Relaxed structures from a DFT study of an O vacancy holding one H in amorphous In-Ga-Zn oxide (In:Ga:Zn = 2:3:1)

They can include metastable forms and reference structures, such as a clean host or a free molecule. Learned potentials proposed many of the starting structures, and made any amorphous part.

A periodic cell (Ga36HIn24O101Zn12, charge +1), relaxed in HSE06:
174
Lattice="12.9229 0 0 0 12.9229 0 0 0 12.9229" pbc="T T T"
Zn 12.556 3.511 0.026
Ga 2.877 4.057 0.149
O 3.6 2.332 0.17
Zn 9.78 1.319 0.274
O 1.186 4.606 0.443
O 1.735 7.784 0.486
Zn 5.846 4.686 0.579
Zn 1.191 11.38 0.597
O 8.683 2.804 0.699
Ga 9.468 4.47 0.731
O 8.076 5.706 0.793
Zn 10.524 11.563 0.902
Ga 12.181 8.814 0.973
Ga 7.259 12.376 0.996
O 1.113 0.347 1.139
O 6.371 1.134 1.138
O 4.536 8.441 1.147
Ga 2.86 9.099 1.135
O 11.593 2.123 1.164
O 10.482 9.586 1.173
O 3.769 12.632 1.212
O 5.877 11.169 1.273
Ga 2.72 1.178 1.401
O 3.919 4.919 1.429
In 6.417 9.133 1.709
O 8.907 12.803 1.666
In 1.032 6.186 1.767
O 12.119 7.185 1.822
O 0.17 10.194 1.8
Ga 7.372 2.487 1.916
Ga 12.542 0.777 2.045
Zn 4.318 6.742 1.952
O 6.21 3.842 2.228
O 11.426 12.33 2.535
O 9.861 4.558 2.565
O 8.093 9.946 2.639
O 2.866 10.23 2.599
O 2.612 2.468 2.698
Zn 7.788 6.068 2.724
Zn 11.329 3.152 2.792
O 12.803 4.504 2.769
O 6.263 7.266 2.759
Ga 9.669 9.106 2.785
In 4.446 11.505 2.915
O 2.528 6.896 3.05
In 4.22 3.71 3.204
In 11.118 6.103 3.292
O 9.371 7.337 3.426
O 0.164 1.754 3.531
O 7.988 2.005 3.582
Ga 12.476 10.61 3.563
In 9.634 0.176 3.684
Ga 1.065 3.393 3.706
O 5.631 9.931 3.892
O 10.754 9.96 4.058
Zn 2.338 9.372 4.187
O 4.608 0.163 4.268
O 10.532 2.178 4.298
O 2.495 4.329 4.443
O 4.736 5.76 4.425
Zn 7.444 10.506 4.402
O 0.482 9.183 4.46
In 6.499 0.981 4.632
O 7.54 5.23 4.594
In 5.457 7.933 4.564
O 7.878 12.348 4.576
In 8.99 3.548 4.678
Ga 2.924 6.198 4.726
O 0.117 12.001 4.66
O 5.437 2.946 4.756
O 12.473 6.206 4.788
H 10.635 12.727 5.173
In 12.263 1.131 5.327
O 10.124 5.237 5.277
O 3.529 8.159 5.279
Ga 5.926 4.627 5.373
O 0.107 3.482 5.556
In 8.618 6.814 5.579
O 8.447 9.003 5.596
O 2.754 10.672 5.773
In 0.271 7.69 5.925
In 3.789 1.033 6.003
Ga 1.305 11.726 6.015
Ga 11.835 4.913 6.073
In 10.363 9.762 6.115
O 1.684 0.619 6.254
O 2.035 6.152 6.348
O 6.472 7.598 6.368
O 8.084 3.241 6.633
O 6.069 0.833 6.651
In 1.779 4.042 6.711
O 3.462 2.863 6.831
Ga 3.261 9.21 6.86
O 11.852 8.769 7.045
O 5.55 5.023 7.098
O 6.848 10.91 7.103
Ga 7.353 9.056 7.313
O 11.832 1.095 7.354
O 10.907 3.797 7.384
O 12.578 5.996 7.402
O 1.589 8.536 7.433
O 9.911 11.296 7.38
O 0.189 11.219 7.456
O 8.712 6.086 7.581
Ga 7.159 1.939 7.66
Ga 9.173 4.298 7.747
Ga 5.258 11.771 7.795
Ga 8.234 11.96 7.765
O 3.775 12.906 7.88
Ga 5.621 6.654 7.956
O 4.415 10.127 8.003
O 8.576 0.809 8.089
O 3.952 7.545 8.069
Zn 1.936 1.108 8.228
Ga 2.247 6.745 8.226
O 9.024 8.971 8.159
O 0.897 2.792 8.302
Ga 0.201 9.545 8.335
Ga 12.143 12.51 8.342
Ga 11.987 2.715 8.417
In 4.42 3.727 8.488
O 2.571 4.896 8.635
O 6.553 8.094 8.889
O 6.253 2.808 8.972
Ga 12.37 6.093 9.202
Ga 9.93 10.475 9.223
O 5.958 12.724 9.231
In 8.881 7.261 9.342
O 0.708 0.063 9.444
O 8.998 3.924 9.536
O 11.66 9.764 9.507
O 3.344 2.15 9.613
O 5.376 5.451 9.615
O 8.219 11.338 9.607
O 10.792 12.301 9.585
Ga 9.669 0.878 9.692
O 0.988 7.044 9.655
In 4.711 8.979 9.707
Ga 4.279 0.558 9.811
O 12.398 4.386 9.849
O 1.492 9.836 9.789
O 11.119 2.019 9.955
O 10.902 6.934 9.959
In 1.594 3.604 10.178
In 7.093 4.172 10.353
Ga 1.572 11.558 10.411
Zn 10.62 3.961 10.649
O 3.283 12.153 10.643
Ga 7.137 12.831 10.696
O 7.982 6.13 10.827
O 3.559 7.683 10.829
Ga 11.207 8.551 10.819
O 9.444 9.153 10.757
O 8.356 1.244 10.861
Ga 4.334 6.035 11.062
O 5.568 10.211 11.109
In 1.59 8.343 11.335
In 12.469 0.663 11.356
O 3.125 4.673 11.362
In 7.631 9.962 11.382
O 5.389 0.466 11.522
O 0.625 2.424 11.627
O 0.436 11.781 11.797
O 6.132 3.422 12.038
O 12.467 8.563 12.085
O 7.652 11.836 12.211
O 5.58 6.241 12.419
Ga 7.348 6.808 12.387
In 4.378 11.502 12.372
O 10.835 12.905 12.445
O 10.83 4.415 12.484
Ga 5.355 1.886 12.641
O 2.649 10.256 12.623
O 7.462 8.537 12.873

A periodic cell (Ga36HIn24O101Zn12, charge +1), relaxed in r2SCAN:
174
Lattice="12.9229 0 0 0 12.9229 0 0 0 12.9229" pbc="T T T"
O 7.519 8.438 0.003
Zn 12.571 3.515 0.099
O 3.622 2.349 0.161
Ga 2.859 4.061 0.207
O 1.157 4.656 0.425
Zn 6.21 4.513 0.472
O 1.763 7.786 0.539
O 8.635 2.72 0.698
Zn 1.23 11.321 0.674
Ga 9.498 4.322 0.761
O 8.065 5.561 0.758
Zn 10.473 11.577 0.839
O 6.364 1.109 1.041
O 4.594 8.402 1.03
Ga 12.242 8.794 1.009
O 5.784 10.991 1.049
Ga 2.943 9.086 1.116
O 10.545 9.588 1.132
O 1.144 0.297 1.175
O 11.691 2.095 1.171
Ga 7.152 12.284 1.243
O 3.813 12.646 1.179
Ga 2.746 1.17 1.384
Zn 4.71 6.606 1.474
O 8.922 12.78 1.547
O 3.66 5.055 1.573
In 6.433 9.093 1.74
In 1.099 6.186 1.806
O 12.142 7.162 1.841
Ga 7.348 2.373 1.95
O 0.268 10.107 1.926
Ga 12.568 0.753 2.083
O 6.116 3.737 2.162
O 8.169 9.97 2.52
O 11.481 12.237 2.48
O 2.56 2.558 2.587
O 9.848 4.439 2.602
O 2.972 10.213 2.585
Zn 7.848 6.044 2.692
O 6.283 7.173 2.686
Ga 9.701 9.046 2.72
Zn 11.306 3.019 2.819
O 12.744 4.469 2.788
In 4.569 11.547 2.9
In 4.186 3.75 3.195
O 6.627 12.351 3.218
In 11.147 6.031 3.274
O 9.372 7.27 3.327
O 2.136 7.142 3.351
Ga 12.332 10.745 3.53
O 0.255 1.69 3.582
O 7.938 1.959 3.637
Ga 1.071 3.382 3.649
In 9.495 12.912 3.675
O 5.729 9.84 3.834
Zn 2.224 9.109 3.922
O 10.828 9.733 4.042
Zn 7.472 10.774 4.145
O 4.293 0.294 4.236
O 10.557 1.995 4.362
O 2.461 4.352 4.449
O 7.556 5.207 4.542
O 4.69 5.819 4.452
In 5.427 7.906 4.533
In 6.246 1.036 4.562
In 9.026 3.475 4.659
O 5.414 3.011 4.759
Ga 2.875 6.217 4.754
O 12.468 6.291 4.814
O 0.605 9.672 4.816
O 12.474 12.065 4.895
Ga 5.944 4.675 5.335
O 10.155 5.196 5.251
O 3.509 8.312 5.304
In 12.363 1.293 5.468
In 8.64 6.786 5.527
O 0.091 3.499 5.556
O 8.47 8.933 5.565
In 3.291 0.642 5.933
In 0.297 7.762 5.947
O 2.759 11.075 5.893
Ga 0.953 11.438 5.926
Ga 11.856 4.961 6.091
In 10.338 9.738 6.122
O 6.476 7.525 6.333
O 1.297 0.487 6.408
O 2.049 6.154 6.398
O 6.721 0.57 6.542
O 8.153 3.338 6.62
In 1.788 4.013 6.712
Ga 3.139 9.455 6.737
H 10.066 12.388 6.731
O 3.317 2.604 6.807
O 9.58 11.57 6.916
O 5.545 4.953 7.078
O 11.821 8.75 7.095
O 6.743 10.831 7.078
Ga 7.374 9.048 7.217
O 11.662 1.084 7.442
O 10.955 3.82 7.403
O 12.59 6.031 7.423
O 1.612 8.591 7.447
Ga 7.326 1.982 7.584
O 8.772 6.144 7.578
O 0.083 11.141 7.559
Ga 9.242 4.362 7.753
Ga 5.179 11.632 7.849
Ga 7.915 12.155 7.768
O 3.867 0.012 7.865
Ga 5.673 6.591 7.932
O 4.288 10.06 8.048
O 9.102 9.179 8.099
O 8.684 0.888 8.217
Ga 2.304 6.732 8.234
O 4.027 7.426 8.173
Zn 1.954 1.159 8.32
O 0.854 2.788 8.33
In 4.412 3.6 8.375
Ga 0.163 9.491 8.441
Ga 12.251 12.561 8.42
Ga 11.951 2.721 8.503
O 2.611 4.835 8.626
O 6.674 8.049 8.833
O 6.267 2.723 8.866
Ga 12.366 6.097 9.22
O 6.042 12.674 9.157
In 8.861 7.361 9.314
Ga 9.868 10.479 9.356
O 10.742 12.2 9.431
O 0.748 0.083 9.54
O 9.043 3.871 9.518
O 3.353 2.118 9.621
O 5.418 5.385 9.613
O 1.019 7.026 9.648
O 11.609 9.725 9.591
O 8.199 11.383 9.585
In 4.727 8.855 9.683
Ga 4.333 0.541 9.783
Ga 9.734 0.829 9.758
O 1.463 9.808 9.85
O 12.383 4.388 9.887
O 10.877 6.92 9.975
O 11.162 1.981 10.066
In 1.607 3.629 10.206
In 7.107 4.138 10.239
Ga 1.587 11.53 10.483
O 3.318 12.111 10.595
Zn 10.612 3.964 10.698
Ga 7.154 12.761 10.732
O 7.994 6.11 10.78
O 9.383 9.118 10.779
O 3.605 7.614 10.922
Ga 11.181 8.507 10.896
O 8.418 1.173 10.981
O 5.582 10.167 11.01
Ga 4.369 5.949 11.056
O 5.402 0.451 11.438
O 3.135 4.643 11.401
In 1.623 8.305 11.374
In 12.541 0.712 11.546
In 7.588 9.944 11.512
O 0.716 2.455 11.705
O 6.154 3.344 11.897
O 0.454 11.765 11.879
O 12.489 8.507 12.116
In 4.402 11.45 12.34
O 7.64 11.831 12.294
O 10.789 12.879 12.341
Ga 7.405 6.746 12.36
O 10.852 4.411 12.518
O 5.604 6.13 12.494
Ga 5.345 1.853 12.594
O 2.645 10.22 12.592
Zn 9.338 1.084 12.837

A periodic cell (Ga36HIn24O101Zn12, charge +1), relaxed in HSE06:
174
Lattice="12.9229 0 0 0 12.9229 0 0 0 12.9229" pbc="T T T"
O 7.5 8.434 0.004
Zn 12.578 3.522 0.093
O 3.623 2.358 0.154
Ga 2.867 4.071 0.209
Zn 6.243 4.497 0.448
O 1.168 4.653 0.455
O 1.781 7.79 0.52
O 8.642 2.725 0.711
Zn 1.248 11.328 0.696
Ga 9.505 4.323 0.772
O 8.069 5.563 0.761
Zn 10.477 11.6 0.853
O 6.379 1.127 0.989
Ga 12.228 8.805 1.016
O 5.782 10.988 1.033
O 4.602 8.398 1.053
Ga 2.96 9.088 1.1
O 1.173 0.284 1.246
O 11.731 2.111 1.198
O 10.542 9.6 1.159
Ga 7.129 12.304 1.213
O 3.833 12.659 1.167
Ga 2.763 1.178 1.386
Zn 4.741 6.602 1.485
O 8.902 12.776 1.535
O 3.675 5.058 1.568
In 6.431 9.104 1.745
In 1.101 6.207 1.792
O 12.153 7.168 1.838
Ga 7.343 2.368 1.944
O 0.252 10.116 1.934
Ga 12.585 0.764 2.108
O 6.098 3.717 2.133
O 8.161 9.948 2.539
O 11.48 12.26 2.493
O 2.574 2.565 2.585
O 9.872 4.452 2.603
O 2.975 10.21 2.574
Zn 7.869 6.08 2.699
O 6.295 7.196 2.707
Ga 9.703 9.051 2.744
Zn 11.327 3.035 2.837
O 12.76 4.497 2.817
In 4.554 11.559 2.885
In 4.187 3.758 3.18
O 6.57 12.408 3.163
In 11.162 6.04 3.269
O 9.402 7.268 3.32
O 2.116 7.137 3.355
Ga 12.325 10.754 3.537
O 0.262 1.72 3.602
O 7.92 1.975 3.637
Ga 1.089 3.399 3.646
In 9.493 12.914 3.671
O 5.731 9.872 3.832
Zn 2.216 9.113 3.916
O 10.819 9.758 4.063
Zn 7.456 10.878 4.079
O 4.287 0.28 4.263
O 10.558 1.988 4.362
O 2.475 4.355 4.449
O 4.688 5.846 4.444
O 7.557 5.202 4.546
In 5.429 7.941 4.538
In 6.226 1.054 4.554
O 5.409 3.032 4.736
In 9.028 3.458 4.663
Ga 2.875 6.223 4.75
O 12.408 6.331 4.848
O 0.599 9.665 4.822
O 12.513 12.083 4.876
Ga 5.928 4.696 5.319
O 10.149 5.164 5.263
O 3.509 8.32 5.3
In 12.376 1.299 5.47
O 0.096 3.518 5.578
In 8.657 6.726 5.553
O 8.523 8.814 5.63
In 3.288 0.638 5.946
O 2.747 11.06 5.909
Ga 0.953 11.432 5.931
In 0.294 7.771 5.963
Ga 11.854 4.97 6.106
In 10.334 9.703 6.133
O 6.443 7.533 6.332
O 1.304 0.487 6.42
O 2.044 6.152 6.393
O 6.72 0.569 6.514
O 8.179 3.314 6.622
In 1.795 4.01 6.711
Ga 3.129 9.444 6.744
H 10.032 12.343 6.66
O 3.315 2.605 6.797
O 9.566 11.533 6.897
O 5.537 4.953 7.067
O 11.825 8.758 7.107
O 6.749 10.804 7.091
Ga 7.38 9.015 7.226
O 11.678 1.09 7.432
O 10.962 3.835 7.43
O 12.592 6.04 7.436
O 1.603 8.589 7.459
Ga 7.324 1.964 7.566
O 8.768 6.12 7.6
O 0.072 11.143 7.555
Ga 9.242 4.341 7.765
Ga 5.184 11.604 7.848
Ga 7.919 12.127 7.771
Ga 5.652 6.591 7.915
O 3.886 12.916 7.851
O 9.09 9.166 8.14
O 4.286 10.041 8.053
O 8.671 0.865 8.206
Ga 2.295 6.719 8.232
O 4.012 7.416 8.183
Zn 1.938 1.158 8.327
O 0.856 2.795 8.34
In 4.41 3.589 8.357
Ga 0.153 9.503 8.448
Ga 12.241 12.561 8.412
Ga 11.957 2.717 8.498
O 2.612 4.822 8.615
O 6.27 2.736 8.831
O 6.663 8.026 8.826
O 6.045 12.659 9.144
Ga 12.368 6.097 9.23
In 8.864 7.348 9.321
Ga 9.86 10.467 9.376
O 10.732 12.192 9.412
O 0.733 0.069 9.54
O 9.027 3.873 9.531
O 3.36 2.103 9.6
O 5.405 5.376 9.608
O 11.599 9.722 9.6
O 8.202 11.38 9.584
Ga 9.73 0.819 9.738
O 1.028 7.011 9.659
In 4.739 8.839 9.68
Ga 4.331 0.523 9.761
O 12.39 4.394 9.898
O 1.433 9.81 9.872
O 11.155 1.973 10.044
O 10.878 6.927 9.981
In 1.606 3.631 10.201
In 7.091 4.148 10.213
Ga 1.587 11.531 10.496
O 3.322 12.099 10.583
Zn 10.615 3.958 10.695
Ga 7.152 12.75 10.715
O 7.979 6.12 10.777
O 9.381 9.123 10.805
O 3.611 7.615 10.919
Ga 11.178 8.508 10.906
O 8.424 1.148 10.968
O 5.588 10.15 11.003
Ga 4.366 5.945 11.054
O 5.397 0.451 11.415
O 3.12 4.65 11.401
In 1.62 8.292 11.367
In 12.537 0.719 11.532
In 7.582 9.936 11.526
O 0.704 2.458 11.685
O 6.162 3.341 11.868
O 0.488 11.811 11.903
O 12.485 8.512 12.125
In 4.409 11.448 12.325
O 7.621 11.823 12.277
Ga 7.401 6.744 12.363
O 10.805 12.901 12.35
O 10.846 4.401 12.519
O 5.606 6.12 12.492
Ga 5.338 1.858 12.562
O 2.66 10.234 12.597
Zn 9.318 1.079 12.824
